Relaxed structures from a DFT study of C2 adsorbed on Si-terminated ZrSi2(021) (axes c < a < b)

They can include metastable forms and reference structures, such as a clean host or a free molecule. Learned potentials proposed many of the starting structures, and made any amorphous part.

A slab (C2Si36Zr18), relaxed in rev-vdW-DF2 with the first 30 atoms held:
56
Lattice="9.9472 0 0 -3.7619 9.2084 0 0 0 22.5" pbc="T T F"
Si 2.498 0.55 6
Si 4.559 3.619 6
Si 6.621 6.689 6
Si 7.399 1.712 6.352
Si -0.487 4.781 6.352
Si 1.575 7.851 6.352
Zr 9.669 0.187 7.045
Zr 1.783 3.256 7.045
Zr 3.845 6.326 7.045
Zr 4.782 1.242 7.301
Zr 6.844 4.311 7.301
Zr -1.041 7.381 7.301
Si -0.833 2.787 7.994
Si 1.229 5.856 7.994
Si 3.291 8.926 7.994
Si 2.007 0.879 8.345
Si 4.068 3.949 8.345
Si 6.13 7.018 8.345
Si 5.917 2.707 9.291
Si -1.969 5.777 9.291
Si 0.093 8.846 9.291
Si 8.756 0.8 9.642
Si 0.871 3.869 9.642
Si 2.932 6.939 9.642
Zr 3.141 2.345 10.335
Zr 5.202 5.414 10.335
Zr -2.683 8.484 10.335
Zr 6.14 0.33 10.591
Zr 8.202 3.4 10.591
Zr 0.316 6.469 10.591
Si 0.508 1.881 11.252
Si 2.577 4.951 11.287
Si 4.636 8.026 11.252
Si 3.316 0.013 11.667
Si 5.423 3.039 11.686
Si 7.428 6.134 11.667
Si 7.258 1.806 12.62
Si -0.723 4.91 12.585
Si 1.366 8.021 12.586
Si 2.227 2.916 12.948
Si 4.328 6.044 12.948
Si -3.56 9.073 12.983
Zr -1.283 7.544 13.646
Zr 4.572 1.443 13.729
Zr 6.579 4.43 13.729
Zr -0.332 2.518 13.808
Zr 1.553 5.638 13.808
Zr 3.729 8.564 13.808
Si 1.815 0.992 14.504
Si 3.602 4.262 14.507
Si 5.953 7.152 14.504
Si -0.893 5.026 14.931
Si 1.195 8.134 14.931
Si 7.38 1.724 15.119
C 4.894 3.394 15.3
C 5.949 2.685 15.494

A slab (C2Si36Zr18), relaxed in rev-vdW-DF2 with the first 30 atoms held:
56
Lattice="9.9472 0 0 -3.7619 9.2084 0 0 0 22.5" pbc="T T F"
Si 2.498 0.55 6
Si 4.559 3.619 6
Si 6.621 6.689 6
Si 7.399 1.712 6.352
Si -0.487 4.781 6.352
Si 1.575 7.851 6.352
Zr 9.669 0.187 7.045
Zr 1.783 3.256 7.045
Zr 3.845 6.326 7.045
Zr 4.782 1.242 7.301
Zr 6.844 4.311 7.301
Zr -1.041 7.381 7.301
Si -0.833 2.787 7.994
Si 1.229 5.856 7.994
Si 3.291 8.926 7.994
Si 2.007 0.879 8.345
Si 4.068 3.949 8.345
Si 6.13 7.018 8.345
Si 5.917 2.707 9.291
Si -1.969 5.777 9.291
Si 0.093 8.846 9.291
Si 8.756 0.8 9.642
Si 0.871 3.869 9.642
Si 2.932 6.939 9.642
Zr 3.141 2.345 10.335
Zr 5.202 5.414 10.335
Zr -2.683 8.484 10.335
Zr 6.14 0.33 10.591
Zr 8.202 3.4 10.591
Zr 0.316 6.469 10.591
Si 4.643 8.02 11.245
Si 0.505 1.863 11.291
Si 2.556 4.932 11.27
Si 5.372 3.076 11.665
Si -2.464 6.116 11.673
Si -0.427 9.18 11.694
Si 7.201 1.879 12.573
Si -0.627 4.905 12.611
Si 1.4 7.949 12.609
Si 4.312 5.952 12.847
Si 2.233 2.908 12.996
Si -3.593 9.105 13.025
Zr 4.545 1.411 13.646
Zr 6.621 4.456 13.636
Zr -1.284 7.537 13.712
Zr 3.701 8.658 13.734
Zr -0.412 2.509 13.869
Zr 1.759 5.584 13.9
Si 1.777 1.005 14.549
Si 3.888 4.006 14.468
Si 5.696 6.938 14.63
Si 7.009 1.953 14.909
Si -0.818 5.054 14.952
Si 1.144 8.202 15.072
C 3.976 7.007 15.399
C 2.722 7.355 15.479
